Relaxed structures from a DFT study of the intrinsic stacking fault on (111) in a random diamond-cubic Si0.917Sn0.083 alloy

They can include metastable forms and reference structures, such as a clean host or a free molecule. Learned potentials proposed many of the starting structures, and made any amorphous part.

The alloy (Si132Sn12), relaxed in r2SCAN:
144
Lattice="11.7405 -6.7784 0 0 13.5568 0 0 -2.2595 19.213" pbc="T T T"
Si 9.83 1.17 0.228
Si 11.737 -2.244 0.308
Si 1.855 1.182 0.406
Si 3.94 4.518 0.412
Si 7.821 4.563 0.43
Si 5.844 7.847 0.372
Si 1.943 7.912 0.358
Si 9.766 7.863 0.372
Sn 7.805 -2.263 0.454
Si 5.992 1.255 0.46
Si 3.87 11.127 0.456
Si 0.035 11.304 0.471
Si 11.627 -2.365 2.662
Si 5.839 7.904 2.749
Si 1.987 8.068 2.729
Si 9.741 -5.687 2.754
Si 3.913 -2.27 2.819
Si 1.969 1.122 2.752
Si 5.873 1.137 2.829
Sn 9.783 1.126 2.777
Si 4.053 4.456 2.762
Si 7.811 4.582 2.806
Si 0.028 11.358 2.833
Si 7.767 -2.314 3.006
Si 11.726 -4.587 3.392
Si 7.774 -4.596 3.587
Si 9.778 -1.286 3.623
Si 1.973 -1.109 3.59
Si 5.831 -1.121 3.621
Si 3.917 2.237 3.578
Si 7.708 2.374 3.646
Sn 1.943 5.648 3.585
Si 9.783 5.649 3.596
Si 5.886 5.69 3.592
Si 3.942 9.058 3.601
Si 0.116 9.153 3.643
Si 7.627 -4.644 5.935
Si 9.817 -0.974 5.931
Sn 0.12 2.203 5.929
Si 1.978 -1.176 5.967
Si 5.832 -1.133 5.983
Si 3.979 2.26 5.973
Si 7.811 2.329 5.995
Si 9.763 5.622 5.985
Si 5.849 5.656 5.967
Si 3.883 9.024 5.986
Si 0.042 9.086 6.006
Si 1.986 5.692 6.144
Si 7.814 0.051 6.592
Si 5.799 -3.404 6.772
Sn 9.612 -3.339 6.826
Si 0.013 -0.177 6.827
Si 3.881 -0.003 6.76
Si 5.877 3.438 6.759
Si 9.789 3.383 6.773
Si 2.143 3.452 6.845
Si 7.797 6.726 6.8
Si 3.945 6.808 6.822
Si 0.023 6.852 6.807
Si 1.985 10.163 6.795
Si 3.739 -0.089 9.108
Sn 7.982 -0.085 9.146
Si 5.849 3.608 9.111
Si 11.724 -6.811 9.193
Si 5.846 -3.444 9.165
Si 2.008 3.381 9.185
Si 9.812 3.432 9.156
Si 0.069 6.812 9.168
Si 3.927 6.804 9.195
Si 7.826 6.791 9.18
Si 1.968 10.152 9.172
Si 9.801 -3.472 9.335
Si 0.026 4.523 9.836
Si 9.783 -5.715 10.002
Si 3.902 -2.292 9.983
Si 1.908 1.123 9.953
Sn 5.729 1.225 9.977
Si 9.985 1.238 10.032
Si 3.898 4.585 10.008
Si 7.845 4.556 9.972
Si 2.002 7.918 9.968
Si 5.867 7.882 9.991
Si 0.029 11.291 9.954
Si 7.821 -2.477 10.052
Si 1.971 1.111 12.344
Si 0.032 11.311 12.332
Si 9.748 -5.732 12.391
Si 7.76 -2.453 12.398
Si 3.918 -2.252 12.394
Si 9.935 1.283 12.403
Sn 0.005 4.521 12.402
Si 3.947 4.54 12.409
Si 7.816 4.52 12.377
Si 5.856 7.863 12.39
Si 2.024 7.958 12.364
Si 5.705 1.238 12.515
Si 0.018 -0.002 13.038
Si 5.808 -3.466 13.195
Si 3.857 -0.011 13.223
Sn 7.834 -0.005 13.18
Si 2.108 3.301 13.244
Si 9.81 3.508 13.168
Si 7.796 6.745 13.207
Si 3.907 6.774 13.202
Si 0.09 6.949 13.234
Si 1.962 10.19 13.165
Si 9.663 -3.529 13.26
Si 5.872 3.454 13.251
Si 9.769 3.544 15.545
Si 5.838 -3.437 15.577
Si 9.736 -3.375 15.645
Sn 0.023 0.022 15.6
Si 3.919 0.004 15.61
Si 2.038 3.371 15.626
Si 5.879 3.406 15.642
Si 0.15 6.723 15.585
Si 3.915 6.759 15.599
Si 7.75 6.797 15.614
Si 1.948 10.12 15.563
Si 7.701 -0.074 15.722
Si 3.899 -2.276 16.252
Si 9.641 -5.601 16.436
Si 7.752 -2.293 16.415
Si 5.84 1.139 16.437
Sn 9.801 1.155 16.436
Si 0.048 4.472 16.353
Si 3.934 4.532 16.436
Si 7.811 4.562 16.419
Si 2.013 7.897 16.416
Si 5.806 7.892 16.396
Si 2.1 1.194 16.502
Si 0.02 11.177 16.466
Si 0.02 4.523 18.731
Si 9.868 -5.732 18.762
Sn 3.946 -2.283 18.797
Si 7.842 -2.124 18.758
Si 5.885 1.191 18.816
Si 3.892 4.497 18.818
Si 7.819 4.519 18.795
Si 11.717 4.476 18.84
Si 5.746 7.788 18.763
Si 1.92 7.882 18.798
Si 1.983 1.162 18.857
Si 9.807 1.205 18.972

The alloy (Si132Sn12), relaxed in r2SCAN:
144
Lattice="11.7405 -6.7784 0 0 13.5568 0 1.9568 1.1297 19.2128" pbc="T T T"
Si 9.833 1.173 0.242
Si 11.736 -2.246 0.304
Sn 7.806 -2.261 0.437
Si 1.853 1.186 0.399
Si 3.94 4.519 0.421
Si 7.826 4.561 0.436
Si 5.839 7.841 0.365
Si 1.948 7.91 0.375
Si 9.758 7.868 0.359
Si 3.858 11.13 0.444
Si 5.99 1.256 0.465
Si 11.771 4.523 0.48
Si 11.627 -2.369 2.657
Si 1.967 1.123 2.748
Si 5.835 7.9 2.745
Si 9.737 7.871 2.746
Si 1.991 8.067 2.743
Si 5.872 1.138 2.833
Sn 9.784 1.126 2.788
Si 4.053 4.456 2.769
Si 7.813 4.581 2.81
Si 11.766 4.579 2.84
Si 3.906 11.288 2.807
Si 7.767 -2.314 2.99
Si 11.723 -4.587 3.391
Si 9.779 -1.291 3.618
Si 5.827 -1.124 3.604
Si 3.914 2.237 3.576
Sn 1.942 5.646 3.588
Si 5.887 5.689 3.599
Si 9.782 5.65 3.6
Si 7.773 8.964 3.575
Si 3.945 9.065 3.603
Si 1.974 12.451 3.594
Si 7.712 2.376 3.652
Si 11.857 2.378 3.652
Sn 11.851 -4.57 5.931
Si 9.819 -0.98 5.925
Si 7.627 8.917 5.92
Si 5.828 -1.137 5.963
Si 3.973 2.259 5.968
Si 7.817 2.332 6
Si 11.783 2.311 6.013
Si 9.762 5.62 5.991
Si 5.851 5.654 5.977
Si 3.887 9.033 5.989
Si 1.983 12.384 5.976
Si 1.988 5.691 6.147
Si 7.807 0.045 6.557
Sn 9.6 -3.339 6.84
Si 3.892 0 6.763
Si 11.765 0.074 6.798
Si 2.138 3.449 6.848
Si 5.874 3.425 6.753
Si 9.795 3.382 6.803
Si 11.75 6.603 6.822
Si 7.798 6.737 6.795
Si 3.945 6.817 6.821
Si 1.985 10.163 6.804
Si 5.808 10.157 6.772
Si 3.758 -0.084 9.115
Sn 7.96 -0.097 9.098
Si 5.845 3.586 9.101
Si 11.802 0.029 9.153
Si 2 3.376 9.188
Si 9.818 3.427 9.203
Si 11.719 6.746 9.184
Si 3.925 6.82 9.193
Si 7.826 6.81 9.172
Si 5.859 10.121 9.167
Si 1.968 10.15 9.183
Si 9.782 -3.465 9.355
Si 11.753 -2.25 9.825
Si 1.906 1.105 9.941
Si 7.824 4.572 9.934
Sn 5.751 1.214 10.032
Si 9.955 1.19 10.012
Si 11.788 4.532 9.987
Si 3.906 4.592 9.971
Si 9.789 7.845 10.014
Si 1.986 7.912 9.98
Si 5.868 7.896 9.997
Si 3.913 11.262 9.966
Si 7.812 -2.449 10.093
Si 2.011 1.09 12.323
Si 7.68 4.608 12.307
Sn 11.745 -2.271 12.389
Si 9.794 1.009 12.362
Si 3.969 4.54 12.353
Si 11.897 4.605 12.371
Si 9.751 7.848 12.407
Si 1.985 7.942 12.386
Si 5.854 7.921 12.4
Si 3.958 11.301 12.364
Si 7.75 -2.32 12.455
Si 5.87 1.137 12.589
Si 2.132 3.297 13.07
Si 7.841 -0.064 13.2
Si 3.906 -0.041 13.209
Si 5.864 3.43 13.224
Sn 9.761 3.428 13.174
Si 3.918 6.774 13.197
Si 7.779 6.782 13.205
Si 11.782 6.846 13.168
Si 5.821 10.141 13.225
Si 2.045 10.187 13.161
Si 9.643 -3.487 13.258
Si 11.774 0.133 13.273
Si 11.729 6.921 15.544
Si 2.101 10.09 15.543
Si 9.694 -3.384 15.642
Si 3.893 -0.063 15.594
Si 7.824 -0.043 15.584
Sn 2.003 3.393 15.619
Si 5.898 3.428 15.611
Si 3.962 6.782 15.601
Si 7.82 6.772 15.612
Si 5.859 10.142 15.614
Si 11.717 0.067 15.656
Si 9.641 3.333 15.715
Si 5.863 1.125 16.227
Si 7.754 -2.274 16.405
Si 11.606 -2.196 16.392
Si 9.718 1.119 16.425
Sn 11.762 4.531 16.422
Si 2.009 7.878 16.392
Si 5.88 7.91 16.42
Si 9.758 7.93 16.409
Si 3.95 11.269 16.42
Si 1.969 0.997 16.488
Si 7.8 4.539 16.465
Si 4.064 4.605 16.494
Si 11.826 -2.336 18.73
Sn 5.904 1.113 18.78
Si 9.803 1.277 18.765
Si 7.845 4.585 18.835
Si 1.983 7.918 18.759
Si 5.845 7.879 18.809
Si 9.77 7.899 18.787
Si 7.695 11.178 18.767
Si 3.863 11.262 18.801
Si 3.944 4.56 18.852
Si 1.928 14.642 18.852
Si 11.767 4.591 18.964

The alloy (Si132Sn12), relaxed in r2SCAN:
144
Lattice="11.7405 -6.7784 0 0 13.5568 0 -1.9568 1.1297 19.2113" pbc="T T T"
Si 9.826 1.172 0.244
Si 0.004 4.53 0.298
Si 1.853 1.189 0.397
Si 3.936 4.518 0.413
Si 7.827 4.565 0.437
Si 5.847 7.841 0.38
Si 1.95 7.912 0.365
Si 9.762 7.862 0.363
Si 3.864 11.124 0.449
Sn 7.802 -2.258 0.454
Si 5.997 1.253 0.458
Si 0.038 11.301 0.476
Si 1.968 1.127 2.749
Si -0.106 4.407 2.651
Si 9.738 7.867 2.748
Si 1.992 8.067 2.735
Si 5.876 1.138 2.828
Sn 9.778 1.127 2.79
Si 4.047 4.455 2.765
Si 7.813 4.585 2.812
Si 5.839 7.9 2.758
Si 3.91 11.287 2.81
Si 0.03 11.359 2.835
Si 7.765 -2.312 3.005
Si -0.02 2.19 3.391
Si 9.784 -1.292 3.611
Si 1.975 -1.105 3.585
Si 5.825 -1.12 3.615
Si 3.919 2.237 3.58
Sn 1.938 5.649 3.592
Si 5.882 5.684 3.603
Si 9.784 5.65 3.602
Si 7.774 8.964 3.585
Si 3.943 9.065 3.603
Si 0.117 9.155 3.641
Si 7.705 2.381 3.653
Si 9.823 -0.978 5.915
Sn 0.101 2.205 5.929
Si 7.626 8.918 5.931
Si 5.824 -1.131 5.976
Si 3.981 2.26 5.979
Si 7.809 2.338 6.001
Si 5.844 5.649 5.982
Si 9.764 5.621 5.993
Si 3.881 9.034 5.987
Si 0.042 9.089 6
Si 1.981 12.383 5.964
Si 1.98 5.692 6.154
Si 7.816 0.05 6.546
Sn 9.6 -3.331 6.844
Si 3.877 -0.001 6.772
Si 2.134 3.441 6.835
Si 5.876 3.431 6.795
Si 9.796 3.378 6.782
Si 7.793 6.731 6.794
Si 3.94 6.82 6.817
Si 0.017 6.861 6.805
Si 1.979 10.166 6.798
Si 5.801 10.159 6.772
Si 0.02 13.377 6.824
Si 3.731 -0.089 9.125
Sn 7.989 -0.089 9.083
Si 1.994 3.369 9.17
Si 9.823 3.422 9.171
Si 5.852 3.594 9.163
Si 0.056 6.824 9.166
Si 3.917 6.828 9.184
Si 7.827 6.802 9.169
Si 5.848 10.126 9.166
Si 1.957 10.152 9.178
Si -0.005 13.519 9.187
Si 9.784 -3.455 9.358
Si 0.028 4.537 9.804
Si 1.9 1.119 9.991
Sn 5.754 1.18 9.986
Si 9.954 1.216 10.048
Si 3.868 4.605 9.962
Si 7.875 4.571 9.963
Si 9.8 7.838 9.97
Si 1.985 7.924 9.983
Si 5.865 7.897 9.988
Si 0.031 11.298 9.985
Si 3.894 11.254 9.976
Si 7.801 -2.433 10.078
Si 3.818 4.614 12.331
Si 9.786 7.847 12.344
Si 7.748 -2.302 12.437
Si 1.987 1.089 12.401
Si 9.788 1.173 12.426
Sn 0 4.55 12.359
Si 7.975 4.602 12.352
Si 5.859 7.907 12.388
Si 1.967 7.967 12.39
Si 0.045 11.296 12.375
Si 3.902 11.256 12.379
Si 5.87 0.952 12.516
Si 9.654 -3.493 13.074
Si 3.899 -0.098 13.213
Si 7.87 -0.054 13.238
Si 2.066 3.326 13.229
Sn 5.886 3.404 13.204
Si 9.849 3.419 13.176
Si 3.887 6.814 13.204
Si 7.836 6.816 13.161
Si 5.816 10.145 13.227
Si 1.968 10.183 13.193
Si 0 13.542 13.179
Si 0.02 6.946 13.265
Si 7.81 6.918 15.538
Sn 9.795 -3.384 15.621
Si 3.885 -0.056 15.59
Si 7.814 0.03 15.638
Si 9.925 3.319 15.553
Si 2.012 3.394 15.607
Si 0.063 6.812 15.637
Si 3.914 6.778 15.612
Si 1.966 10.149 15.593
Si 5.787 10.185 15.627
Si -0.005 13.504 15.572
Si 5.741 3.337 15.738
Si 1.948 1.115 16.256
Si 7.682 -2.2 16.434
Si 5.808 1.103 16.397
Si 9.828 1.101 16.396
Sn 7.855 4.538 16.442
Si 0.156 4.594 16.443
Si 1.986 7.926 16.432
Si 5.847 7.94 16.401
Si 0.05 11.275 16.399
Si 3.848 11.279 16.412
Si 3.893 4.54 16.467
Si 9.8 7.772 16.472
Si 5.892 1.267 18.746
Si 7.907 -2.336 18.76
Sn 1.989 1.108 18.799
Si 9.802 1.141 18.761
Si 0.032 4.554 18.816
Si 3.932 4.587 18.835
Si 1.942 7.886 18.816
Si 5.859 7.903 18.783
Si 9.759 7.86 18.842
Si 3.788 11.173 18.773
Si -0.043 11.264 18.787
Si 7.856 4.592 18.977

The alloy (Si132Sn12), relaxed in r2SCAN:
144
Lattice="11.7405 -6.7784 0 0 13.5568 0 1.9568 1.1297 19.2109" pbc="T T T"
Si 11.747 -2.242 0.337
Si 9.845 1.189 0.269
Si 9.764 7.868 0.344
Sn 7.822 -2.255 0.421
Si 1.858 1.195 0.438
Si 3.931 4.51 0.39
Si 5.823 7.843 0.394
Si 1.946 7.915 0.382
Si 6.001 1.257 0.458
Si 11.768 4.528 0.455
Si 7.825 4.556 0.458
Si 3.863 11.123 0.455
Si 11.634 -2.368 2.684
Si 4.045 4.449 2.746
Si 9.739 7.872 2.738
Si 1.969 1.129 2.779
Si 5.877 1.139 2.829
Sn 9.785 1.135 2.81
Si 7.812 4.575 2.826
Si 11.761 4.581 2.82
Si 5.825 7.903 2.768
Si 1.991 8.071 2.751
Si 3.908 11.285 2.818
Si 7.774 -2.31 2.977
Si 11.718 -4.59 3.415
Si 9.779 -1.288 3.624
Si 5.833 -1.124 3.603
Si 3.921 2.24 3.583
Sn 1.95 5.648 3.595
Si 5.876 5.681 3.593
Si 9.783 5.652 3.598
Si 7.774 8.969 3.569
Si 3.938 9.066 3.628
Si 1.966 12.445 3.588
Si 7.705 2.374 3.67
Si 11.859 2.387 3.653
Si 9.816 -0.977 5.931
Si 7.63 8.927 5.915
Sn 11.845 -4.577 5.958
Si 5.833 -1.137 5.966
Si 3.98 2.26 5.976
Si 7.809 2.331 6.017
Si 11.783 2.315 6.012
Si 5.842 5.648 5.971
Si 9.763 5.621 5.989
Si 3.882 9.032 6.016
Si 1.972 12.373 5.967
Si 1.995 5.688 6.152
Si 7.81 0.048 6.58
Si 3.881 -0.009 6.741
Si 11.771 0.077 6.788
Si 5.873 3.431 6.783
Si 9.794 3.383 6.797
Si 11.752 6.59 6.842
Si 7.792 6.74 6.768
Si 3.949 6.81 6.837
Si 1.976 10.165 6.822
Si 5.811 10.16 6.78
Sn 9.599 -3.33 6.856
Si 2.143 3.446 6.854
Si 3.737 -0.1 9.084
Sn 7.968 -0.086 9.125
Si 11.818 0.036 9.14
Si 5.842 3.591 9.14
Si 7.821 6.812 9.137
Si 2.006 3.375 9.194
Si 9.818 3.427 9.193
Si 11.72 6.732 9.211
Si 3.934 6.811 9.21
Si 5.863 10.125 9.179
Si 1.955 10.15 9.204
Si 9.789 -3.454 9.372
Si 11.769 -2.238 9.823
Si 1.91 1.104 9.942
Si 7.842 4.589 9.925
Sn 5.718 1.193 9.991
Si 9.978 1.197 10.006
Si 11.763 4.514 10.027
Si 3.894 4.587 10.013
Si 9.776 7.84 9.982
Si 2.001 7.91 9.981
Si 5.877 7.895 9.996
Si 3.904 11.256 9.962
Si 7.818 -2.436 10.102
Si 1.972 1.065 12.311
Si 9.925 1.079 12.347
Si 7.811 4.692 12.28
Si 9.738 7.854 12.342
Si 3.897 11.268 12.341
Si 7.763 -2.272 12.446
Sn 11.784 -2.256 12.37
Si 3.975 4.53 12.391
Si 11.741 4.495 12.414
Si 2.027 7.926 12.368
Si 5.874 7.934 12.382
Si 5.693 1.054 12.519
Si 11.734 -4.712 13.028
Sn 7.832 2.303 13.147
Si 1.987 12.405 13.14
Si 5.795 -1.194 13.204
Si 9.67 -1.094 13.242
Si 11.811 2.223 13.182
Si 3.82 2.281 13.218
Si 9.765 5.65 13.154
Si 2.127 5.73 13.243
Si 5.883 5.697 13.187
Si 7.825 9.022 13.207
Si 3.938 9.058 13.164
Si 9.602 5.687 15.53
Si 2.138 12.48 15.522
Sn 11.738 -4.573 15.581
Si 5.881 -1.156 15.576
Si 9.73 -1.103 15.636
Si 11.76 2.115 15.554
Si 3.941 2.294 15.601
Si 2.021 5.68 15.616
Si 5.849 5.651 15.6
Si 3.919 9.05 15.569
Si 7.754 9.032 15.601
Si 7.849 2.293 15.697
Si 5.895 1.12 16.244
Si 7.798 -2.285 16.391
Si 11.755 -2.122 16.367
Si 9.771 1.138 16.399
Si 3.928 4.522 16.427
Si 7.771 4.526 16.435
Sn 11.746 4.559 16.38
Si 9.6 7.849 16.45
Si 2.006 7.907 16.386
Si 5.826 7.898 16.4
Si 3.964 11.283 16.396
Si 2.129 1.076 16.471
Si 11.859 -2.326 18.726
Si 1.957 1.1 18.85
Sn 5.897 1.11 18.805
Si 9.834 1.294 18.758
Si 3.924 4.544 18.825
Si 7.855 4.59 18.823
Si 1.979 7.92 18.772
Si 5.835 7.882 18.807
Si 9.742 7.892 18.824
Si 7.703 11.173 18.77
Si 3.866 11.265 18.794
Si 11.756 4.596 18.944

The alloy (Si132Sn12), relaxed in r2SCAN:
144
Lattice="11.7405 -6.7784 0 0 13.5568 0 -1.9568 1.1297 19.2094" pbc="T T T"
Si 9.828 1.181 0.258
Si -0.003 4.528 0.349
Sn 7.819 -2.261 0.416
Si 1.847 1.192 0.384
Si 3.939 4.512 0.379
Si 7.818 4.57 0.448
Si 5.839 7.844 0.394
Si 1.95 7.922 0.386
Si 9.747 7.866 0.39
Si 6.004 1.262 0.477
Si 3.864 11.114 0.467
Si 0.024 11.311 0.459
Si 1.966 1.126 2.743
Si -0.112 4.404 2.692
Si 4.051 4.449 2.738
Si 5.879 1.143 2.84
Sn 9.778 1.132 2.802
Si 7.806 4.584 2.821
Si 5.835 7.901 2.769
Si 9.731 7.87 2.769
Si 1.995 8.075 2.753
Si 3.911 11.281 2.825
Si 0.022 11.363 2.821
Si 7.773 -2.313 2.976
Si -0.019 2.182 3.413
Si 9.776 -1.288 3.626
Si 1.969 -1.108 3.58
Si 5.836 -1.123 3.605
Si 3.917 2.239 3.574
Sn 1.952 5.646 3.585
Si 9.781 5.648 3.605
Si 5.874 5.681 3.6
Si 7.772 8.971 3.589
Si 3.946 9.063 3.629
Si 0.116 9.165 3.646
Si 7.707 2.381 3.67
Si 9.817 -0.975 5.93
Si 7.629 8.927 5.933
Si 5.834 -1.133 5.967
Sn 0.106 2.2 5.954
Si 3.979 2.261 5.973
Si 7.809 2.334 6.017
Si 5.84 5.647 5.978
Si 9.762 5.618 5.995
Si 3.887 9.031 6.013
Si 0.041 9.095 6.006
Si 1.973 12.377 5.96
Si 1.996 5.687 6.145
Si 7.812 0.05 6.58
Si 3.878 -0.007 6.741
Si 2.141 3.444 6.85
Si 5.872 3.431 6.791
Si 9.79 3.381 6.798
Si 7.789 6.735 6.779
Si 3.945 6.813 6.838
Si 0.03 6.857 6.78
Si 1.979 10.166 6.812
Si 5.809 10.166 6.784
Si 0.012 13.369 6.838
Sn 9.601 -3.328 6.86
Si 3.731 -0.1 9.085
Sn 7.978 -0.085 9.126
Si 0.078 6.819 9.131
Si 7.819 6.805 9.149
Si 2.001 3.369 9.188
Si 9.813 3.426 9.19
Si 5.844 3.592 9.155
Si 3.928 6.816 9.21
Si 5.86 10.135 9.179
Si 1.961 10.15 9.195
Si -0.019 13.512 9.205
Si 9.784 -3.45 9.378
Si 0.031 4.545 9.807
Si 1.908 1.101 9.956
Sn 5.722 1.183 9.98
Si 9.986 1.203 10.012
Si 3.883 4.59 10.002
Si 7.848 4.585 9.962
Si 9.777 7.841 9.975
Si 1.995 7.914 9.986
Si 5.875 7.905 9.983
Si 0.024 11.287 9.996
Si 3.904 11.261 9.973
Si 7.812 -2.431 10.115
Si 1.968 1.058 12.333
Sn 0.052 4.536 12.347
Si 7.83 4.687 12.334
Si 9.748 7.858 12.331
Si 9.935 1.089 12.354
Si 3.961 4.538 12.372
Si 2.015 7.933 12.379
Si 5.872 7.951 12.361
Si 0.006 11.265 12.366
Si 3.898 11.27 12.359
Si 7.758 -2.266 12.465
Si 5.699 1.04 12.504
Si -0.011 2.091 13.021
Si 5.864 5.718 13.14
Si 1.962 12.375 13.14
Si 9.683 -1.09 13.225
Si 3.842 2.286 13.188
Sn 7.827 2.272 13.168
Si 9.821 5.659 13.152
Si 0.068 9.027 13.207
Si 7.832 9.017 13.199
Si 3.932 9.055 13.165
Si 5.79 -1.188 13.252
Si 2.118 5.738 13.258
Si 5.725 5.734 15.518
Si 9.902 5.691 15.53
Si 2.009 12.366 15.53
Si 5.844 -1.182 15.646
Si 9.767 -1.108 15.607
Sn 0.008 2.261 15.572
Si 3.957 2.289 15.556
Si 1.977 5.715 15.637
Si 3.894 9.046 15.569
Si 7.787 8.996 15.591
Si 0.016 9.05 15.602
Si 7.846 2.105 15.715
Si 2.124 1.028 16.28
Si 7.837 -2.299 16.369
Si 5.846 1.092 16.379
Si 9.833 1.108 16.425
Si 3.887 4.53 16.408
Sn 7.805 4.546 16.42
Si 0.009 4.676 16.426
Si 1.967 7.947 16.418
Si 5.809 7.932 16.385
Si 3.897 11.248 16.387
Si 0.045 11.316 16.383
Si 9.669 7.845 16.46
Si 7.942 -2.355 18.738
Si 5.892 1.285 18.744
Sn 2.008 1.098 18.825
Si 9.81 1.132 18.8
Si 0.005 4.567 18.817
Si 3.95 4.579 18.805
Si 1.934 7.893 18.817
Si 5.844 7.908 18.788
Si 9.732 7.88 18.844
Si 3.784 11.168 18.766
Si -0.047 11.276 18.788
Si 7.836 4.6 18.972

The alloy (Si132Sn12), relaxed in r2SCAN:
144
Lattice="11.7405 -6.7784 0 0 13.5568 0 0 -2.2595 19.2102" pbc="T T T"
Si 9.828 1.178 0.27
Si 0 4.529 0.301
Sn 7.81 -2.252 0.421
Si 1.852 1.174 0.436
Si 3.938 4.506 0.401
Si 7.821 4.563 0.435
Si 1.947 7.924 0.374
Si 5.832 7.853 0.397
Si 9.764 7.86 0.405
Si 0.032 11.327 0.445
Si 5.999 1.248 0.461
Si 3.87 11.132 0.463
Si 11.631 -2.367 2.66
Si 1.992 8.075 2.744
Si 9.743 -5.69 2.779
Si 3.913 -2.268 2.825
Si 1.967 1.117 2.778
Si 5.879 1.134 2.831
Sn 9.777 1.127 2.81
Si 4.05 4.45 2.753
Si 7.81 4.581 2.811
Si 5.831 7.908 2.77
Si 0.024 11.371 2.813
Si 7.77 -2.309 2.978
Si 11.726 -4.583 3.414
Si 7.774 -4.584 3.582
Si 9.78 -1.293 3.623
Si 1.968 -1.114 3.596
Si 5.836 -1.122 3.616
Si 3.922 2.236 3.579
Sn 1.946 5.649 3.585
Si 9.783 5.645 3.607
Si 5.88 5.685 3.595
Si 3.94 9.067 3.625
Si 0.115 9.17 3.637
Si 7.703 2.38 3.664
Si 7.629 -4.627 5.927
Si 9.817 -0.983 5.931
Si 1.972 -1.183 5.97
Si 5.836 -1.135 5.976
Sn 0.111 2.209 5.955
Si 3.983 2.259 5.973
Si 7.809 2.333 6.013
Si 9.764 5.617 5.995
Si 5.846 5.651 5.971
Si 3.882 9.031 6.012
Si 0.041 9.096 6.001
Si 1.992 5.689 6.148
Si 7.815 0.049 6.586
Si 3.879 -0.011 6.742
Si 5.806 -3.397 6.786
Si 0.012 -0.182 6.837
Si 5.874 3.434 6.782
Si 9.792 3.377 6.797
Si 7.795 6.738 6.773
Si 3.949 6.807 6.834
Si 0.025 6.857 6.784
Si 1.977 10.162 6.816
Sn 9.603 -3.336 6.865
Si 2.15 3.445 6.851
Si 3.731 -0.104 9.083
Sn 7.975 -0.084 9.136
Si 5.845 3.597 9.14
Si 0.069 6.816 9.138
Si 7.826 6.809 9.14
Si 11.721 -6.818 9.206
Si 5.854 -3.433 9.183
Si 2.012 3.37 9.19
Si 9.816 3.423 9.19
Si 3.934 6.805 9.21
Si 1.957 10.149 9.197
Si 9.79 -3.463 9.382
Si 0.036 4.537 9.805
Si 7.849 4.59 9.934
Si 9.778 -5.724 10.001
Si 3.898 -2.297 9.977
Si 1.913 1.102 9.952
Sn 5.714 1.197 9.969
Si 9.981 1.206 10.034
Si 3.893 4.583 10.021
Si 1.998 7.907 9.967
Si 5.881 7.892 9.99
Si 0.022 11.297 9.997
Si 7.814 -2.443 10.097
Si 1.973 1.06 12.326
Sn 0.064 4.52 12.344
Si 7.824 4.687 12.294
Si 2.025 7.928 12.346
Si 9.746 -5.716 12.37
Si 3.89 -2.279 12.365
Si 7.762 -2.278 12.436
Si 9.931 1.097 12.387
Si 3.972 4.524 12.404
Si 5.884 7.928 12.372
Si 0.002 11.282 12.368
Si 5.683 1.06 12.489
Si 0.001 2.075 13.031
Si 3.941 9.044 13.131
Si 7.827 -4.538 13.222
Si 1.953 -1.157 13.16
Si 5.806 -1.169 13.192
Si 9.686 -1.111 13.192
Si 3.825 2.27 13.242
Sn 7.802 2.298 13.159
Si 9.791 5.625 13.182
Si 2.126 5.741 13.246
Si 5.887 5.692 13.18
Si 0.098 9.043 13.172
Si 3.937 9.029 15.52
Si 0.159 9.136 15.543
Si 7.764 -4.571 15.624
Si 9.751 -1.221 15.555
Si 1.992 -1.138 15.562
Si 5.877 -1.122 15.56
Sn 0.012 2.201 15.583
Si 3.9 2.269 15.636
Si 9.753 5.577 15.581
Si 2.003 5.724 15.621
Si 5.845 5.657 15.586
Si 7.673 2.361 15.704
Si 3.94 -2.288 16.227
Si 9.645 -5.772 16.414
Si 7.796 -2.292 16.361
Si 5.829 1.121 16.421
Sn 9.798 1.189 16.426
Si 3.906 4.524 16.424
Si 0.03 4.641 16.382
Si 7.772 4.564 16.439
Si 5.808 7.885 16.373
Si 2.018 7.967 16.402
Si 0.033 11.34 16.398
Si 2.096 1.032 16.481
Si 7.859 -2.1 18.729
Si 9.874 -5.757 18.76
Sn 3.944 -2.279 18.79
Si 5.891 1.179 18.815
Si 0.015 4.544 18.763
Si 3.891 4.494 18.823
Si 7.806 4.534 18.824
Si 11.715 4.511 18.812
Si 5.737 7.789 18.758
Si 1.92 7.897 18.797
Si 1.981 1.132 18.854
Si 9.809 1.2 18.976
